Relaxed point defects in MgSiN2 (Pna21)

Each is one defect in a periodic cell, named by the atoms that it adds and removes. Nearby atoms may have rearranged, and its site needn't be the most stable one. Unless it was free, the lattice is the bulk crystal's, which may come from another functional.

One interstitial C atom (CMg16N32Si16), relaxed in r2SCAN with the lattice free:
65
Lattice="5.32 6.4526 5.0085 5.3284 -6.4829 -4.9784 5.2915 6.487 -5.0227" pbc="T T T"
N 8.579 2.207 -7.891
N 11.186 0.961 -7.832
Si 10.259 2.422 -7.438
N 7.806 0.627 -5.686
N 10.376 2.614 -5.702
N 7.277 -2.101 -5.547
N 7.39 4.226 -5.378
N 10.031 5.458 -5.357
N 12.702 4.21 -5.332
Mg 5.831 0.731 -4.986
Mg 8.44 2.446 -4.965
Mg 5.797 -5.691 -4.938
Si 5.663 -2.41 -4.944
Si 8.337 -0.85 -4.929
Mg 11.017 0.761 -4.945
Si 5.699 4.041 -4.922
Si 10.979 4.029 -4.917
Si 8.321 5.646 -4.927
Si 13.694 5.633 -4.929
N 5.482 -2.586 -3.194
N 8.221 -0.601 -3.2
N 5.574 3.836 -3.19
N 10.85 3.814 -3.196
N 8.196 5.774 -3.18
N 13.626 5.825 -3.204
N 5.908 0.985 -2.876
N 11.204 0.963 -2.841
N 3.22 2.226 -2.806
N 8.56 2.209 -2.846
N 11.324 7.384 -2.843
C 8.68 8.481 -2.777
Mg 12.789 4.061 -2.595
Mg 4.803 -0.769 -2.464
Mg 10.16 5.642 -2.465
Mg 7.343 -2.247 -2.422
Si 7.608 0.801 -2.414
Si 4.968 2.4 -2.43
Si 10.257 2.385 -2.4
Mg 7.508 3.968 -2.448
Mg 4.852 5.626 -2.448
Si 13.008 7.23 -2.411
Si 10.466 8.815 -2.355
Si 7.496 7.115 -2.344
N 2.39 0.57 -0.692
N 7.735 0.558 -0.681
N 5.093 2.567 -0.704
N 10.384 2.582 -0.671
N 7.623 7.013 -0.619
N 10.423 9.027 -0.629
Mg 3.026 2.558 -0.422
N 9.993 5.448 -0.364
N 10.049 11.886 -0.408
N 7.382 4.185 -0.345
N 4.72 5.386 -0.325
Mg 8.445 2.394 0.038
Mg 8.43 8.851 0.037
Mg 5.79 0.763 0.052
Si 5.684 3.971 0.122
Si 8.311 5.602 0.111
N 2.918 2.901 1.479
N 8.215 5.822 1.834
N 5.684 3.762 1.861
Mg 7.601 3.985 2.543
Mg 4.844 5.58 2.484
Si 7.563 7.224 2.589
